Relaxed surfaces of BeMgSn2As4 (I-42m)

Miller indices refer to the conventional cell with roughly a = 5.9 Å, c = 11.4 Å. A slab's termination, or an adsorbate's site, needn't be the most stable one. Unless it was free, the lattice is the bulk crystal's, which may come from another functional.

A (102) slab (24 As, 6 Be, 6 Mg and 12 Sn atoms), relaxed in r2SCAN+rVV10:
48
Lattice="5.8771 0 0 0 16.3282 0 0 0 24.9515" pbc="T T F"
As 1.294 4.255 7.044
As 1.63 8.479 7.037
As 1.493 12.079 7.209
As 1.165 16.31 7.281
Mg 2.603 2.072 7.685
Sn 2.651 6.317 7.821
Be 2.631 10.273 7.871
Sn 2.611 14.338 7.859
Mg 0.166 8.203 9.208
As 4.337 10.151 9.242
Be 0.133 0.016 9.324
As 4.623 1.82 9.293
Sn 0.114 4.061 9.387
Sn 0.03 12.229 9.393
As 4.624 14.512 9.471
As 4.454 6.181 9.69
As 1.41 16.242 11.221
Sn 3.066 1.947 11.438
As 1.651 7.876 11.358
As 1.721 4.208 11.472
Be 3.03 6.073 11.481
Sn 3.01 10.112 11.511
Mg 3.013 14.22 11.516
As 1.407 12.185 11.642
As 4.345 5.961 13.31
Mg 0.075 3.926 13.436
Sn 0.072 8.034 13.441
Be 0.091 12.073 13.47
As 4.659 13.938 13.48
Sn 0.128 16.199 13.513
As 4.589 10.27 13.593
As 4.349 1.904 13.73
As 1.516 11.965 15.262
As 1.686 3.634 15.481
Be 3.071 1.802 15.627
Sn 2.969 5.917 15.559
Sn 3.053 14.085 15.564
As 1.398 7.995 15.709
Mg 3.105 9.943 15.744
As 1.685 16.326 15.659
Sn 5.549 3.808 17.092
Be 5.57 7.873 17.081
Sn 5.59 11.83 17.131
Mg 5.542 16.075 17.266
As 4.103 1.836 17.671
As 4.431 6.067 17.743
As 4.569 9.667 17.915
As 4.232 13.891 17.908

A (114) slab (20 As, 5 Be, 5 Mg and 10 Sn atoms), relaxed in r2SCAN+rVV10 with the first 16 atoms held:
40
Lattice="8.3115 0 0 4.1557 10.0595 0 0 0 25.2464" pbc="T T F"
Sn 2.078 3.313 10.92
Sn 6.234 3.313 10.92
As 6.421 5.925 11.063
As 10.202 5.925 11.063
As 4.156 9.198 11.842
Mg 4.156 6.626 12.091
Be 8.311 6.626 12.091
As 8.311 8.889 12.053
Sn 6.234 9.939 13.261
Sn 10.389 9.939 13.261
As 2.265 2.492 13.404
As 6.047 2.492 13.404
As 8.311 5.764 14.183
Be 4.156 3.192 14.432
Mg 8.311 3.192 14.432
As 4.156 5.455 14.394
As 8.311 6.308 6.982
As 4.156 5.944 7.147
Mg 8.311 4.029 7.964
Be 4.156 4.229 8.306
Sn 6.237 6.886 8.56
Sn 10.386 6.886 8.56
As 6.017 9.429 8.644
As 10.606 9.429 8.644
As 4.156 2.5 9.5
Mg 8.311 9.891 9.611
As 8.311 2.189 9.689
Be 4.156 9.935 9.695
Sn 6.289 6.423 15.649
Sn 10.334 6.423 15.649
As 6.095 9.065 15.784
As 10.528 9.065 15.784
Be 4.156 9.956 16.274
Mg 4.156 0.106 16.505
As 4.156 2.656 16.667
As 8.311 2.009 16.755
Sn 1.973 3.128 18.142
Sn 6.339 3.128 18.142
As 7.08 5.784 18.102
As 9.543 5.784 18.102

A (001) slab (24 As, 6 Be, 6 Mg and 12 Sn atoms), relaxed in r2SCAN+rVV10 with the first 28 atoms held:
48
Lattice="8.3115 0 0 0 8.3115 0 0 0 31.3203" pbc="T T F"
As 4.156 1.891 11.583
As 0 2.265 11.583
As 0 6.047 11.583
As 4.156 6.421 11.583
Mg 0 0 12.827
Be 4.156 0 12.827
Be 0 4.156 12.827
Mg 4.156 4.156 12.827
As 2.265 0 14.07
As 6.047 0 14.07
As 1.891 4.156 14.07
As 6.421 4.156 14.07
Sn 2.078 2.078 15.66
Sn 6.234 2.078 15.66
Sn 2.078 6.234 15.66
Sn 6.234 6.234 15.66
As 0 1.891 17.25
As 4.156 2.265 17.25
As 4.156 6.047 17.25
As 0 6.421 17.25
Be 0 0 18.494
Mg 4.156 0 18.494
Mg 0 4.156 18.494
Be 4.156 4.156 18.494
As 1.891 0 19.737
As 6.421 0 19.737
As 2.265 4.156 19.737
As 6.047 4.156 19.737
Mg 4.156 1.389 7.528
Be 0 0.158 8.193
As 2.95 3.897 8.165
As 5.361 3.897 8.165
As 2.073 8.288 8.369
As 6.239 8.288 8.369
Sn 2.135 6.034 9.942
Sn 6.176 6.034 9.942
Sn 2.113 2.105 10.01
Sn 6.198 2.105 10.01
Sn 2.096 2.054 21.344
Sn 6.216 2.054 21.344
Sn 2.095 6.258 21.345
Sn 6.216 6.258 21.345
Be 0 4.156 22.92
As 4.156 1.673 22.98
As 0 2.054 23
As 0 6.258 23.002
As 4.156 6.638 22.982
Mg 4.156 4.156 23.218

A (112) slab (16 As, 4 Be, 4 Mg and 8 Sn atoms), relaxed in r2SCAN+rVV10 with the first 16 atoms held:
32
Lattice="7.0273 0 0 0 8.3115 0 0 0 25.4647" pbc="T T F"
As 2.342 4.156 10.511
As 2.121 0 10.813
As 6.025 1.891 10.867
As 6.025 6.421 10.867
Be 0 0 11.602
Sn 3.514 2.078 11.602
Mg 0 4.156 11.602
Sn 3.514 6.234 11.602
As 6.912 0 13.862
As 3.567 2.265 14.218
As 6.691 4.156 14.164
As 3.567 6.047 14.218
Mg 4.57 0 14.954
Sn 1.056 2.078 14.954
Be 4.57 4.156 14.954
Sn 1.056 6.234 14.954
As 5.205 0 6.916
As 4.79 4.156 7.211
Mg 2.879 0 8.13
As 1.64 2.275 8.075
As 1.64 6.036 8.075
Sn 6.046 2.094 8.242
Be 2.759 4.156 8.191
Sn 6.046 6.217 8.242
As 4.575 4.156 17.226
As 4.23 0 17.527
As 0.972 1.894 17.591
As 0.972 6.418 17.591
Be 2.061 0 17.736
Mg 2.126 4.156 17.845
Sn 5.511 2.075 18.572
Sn 5.511 6.237 18.572

A (103) slab (32 As, 8 Be, 8 Mg and 16 Sn atoms), relaxed in r2SCAN+rVV10:
64
Lattice="5.8771 0 0 0 20.9598 0 0 0 27.0317" pbc="T T F"
As 4.365 1.904 7.158
Sn 0.036 4.205 7.545
As 2.218 11.719 7.948
Be 5.812 0.642 7.951
As 3.972 5.91 8.214
As 1.177 16.116 8.193
Sn 2.819 14.222 8.563
Mg 5.388 7.816 8.905
Mg 2.621 18.114 8.9
As 1.486 20.495 8.882
As 4.009 10.321 9.003
Sn 3.033 1.727 9.371
As 1.512 3.78 9.838
Sn 0.148 11.9 9.777
Be 2.925 5.539 10.146
As 4.794 14.176 10.184
Be 0.211 16.034 10.293
As 1.533 7.407 10.545
As 4.647 17.802 10.514
Sn 0.022 20.07 11.042
Sn 2.917 9.498 11.327
As 4.306 1.108 11.596
Mg 5.865 3.175 11.793
As 4.195 5.154 12.042
As 1.387 11.483 12.019
Mg 3.042 13.493 12.055
As 1.475 15.557 12.124
Sn 0.027 7.026 12.715
Sn 3.097 17.542 12.665
As 1.684 19.74 13.05
Be 2.925 0.65 13.313
As 4.557 9.205 13.334
As 1.619 2.459 13.697
Be 5.863 11.015 13.719
As 4.623 12.884 13.982
Sn 2.966 4.638 14.317
Sn 0.159 15.082 14.367
As 4.413 17.067 14.908
As 4.325 0.182 15.013
As 1.256 6.51 14.99
Mg 0.104 19.132 14.976
Mg 2.926 8.489 15.238
As 1.368 10.557 15.435
Sn 5.856 2.166 15.705
Sn 2.96 12.554 15.99
As 4.471 4.258 16.487
As 1.709 14.823 16.518
Be 3.15 16.59 16.738
As 1.855 18.449 16.847
Be 5.864 6.126 16.886
As 4.45 7.885 17.194
Sn 3.087 20.724 17.254
Sn 0.095 9.937 17.661
As 1.07 1.343 18.029
Mg 2.45 3.848 18.127
As 4.424 12.129 18.15
Mg 5.56 14.51 18.132
Sn 5.757 18.403 18.469
As 1.033 5.754 18.818
As 4.116 16.508 18.839
Be 2.873 11.022 19.081
As 5.156 20.906 19.084
Sn 2.974 7.459 19.487
As 1.427 9.76 19.874

A (103) slab (32 As, 8 Be, 8 Mg and 16 Sn atoms), relaxed in r2SCAN+rVV10:
64
Lattice="5.8771 0 0 0 20.9598 0 0 0 27.0317" pbc="T T F"
As 4.363 1.926 7.188
Sn 5.831 4.201 7.704
As 2.225 11.692 7.939
Be 5.819 0.654 7.967
As 3.934 5.952 8.214
As 1.178 16.104 8.195
Sn 2.961 14.254 8.313
Mg 5.355 7.876 8.917
Mg 2.621 18.077 8.896
As 1.476 20.479 8.88
As 4.03 10.339 9.03
Sn 3.013 1.687 9.401
Sn 0.185 11.941 9.755
As 1.536 3.778 9.882
Be 2.922 5.559 10.18
As 4.781 14.176 10.165
Be 0.225 16 10.283
As 1.522 7.417 10.542
As 4.652 17.781 10.508
Sn 0.021 20.036 11.057
Sn 2.911 9.518 11.322
As 4.307 1.086 11.606
Mg 5.847 3.161 11.815
As 1.38 11.496 12.015
Mg 3.044 13.498 12.01
As 4.197 5.153 12.055
As 1.48 15.558 12.122
Sn 0.021 7.036 12.711
Sn 3.104 17.536 12.669
As 1.676 19.728 13.069
Be 2.916 0.633 13.323
As 4.554 9.21 13.33
As 1.615 2.454 13.701
Be 5.855 11.032 13.709
As 4.615 12.896 13.962
Sn 2.959 4.628 14.321
Sn 0.165 15.088 14.363
As 4.419 17.066 14.909
As 4.319 0.169 15.016
As 1.258 6.511 14.976
Mg 0.105 19.127 15.021
Mg 2.908 8.504 15.216
As 1.368 10.579 15.426
Sn 5.849 2.146 15.71
Sn 2.959 12.588 15.975
As 4.46 4.248 16.489
As 1.714 14.844 16.524
Be 3.164 16.624 16.749
Be 5.86 6.106 16.852
As 1.843 18.448 16.867
As 4.474 7.886 17.149
Sn 3.123 20.684 17.276
Sn 0.074 9.977 17.631
As 1.091 1.326 18.002
Mg 2.416 3.789 18.115
Mg 5.559 14.547 18.135
As 4.414 12.145 18.152
Sn 0.022 18.37 18.719
As 0.995 5.713 18.817
As 4.117 16.521 18.837
Be 2.88 11.011 19.064
As 5.163 20.932 19.093
Sn 2.892 7.464 19.327
As 1.425 9.738 19.844
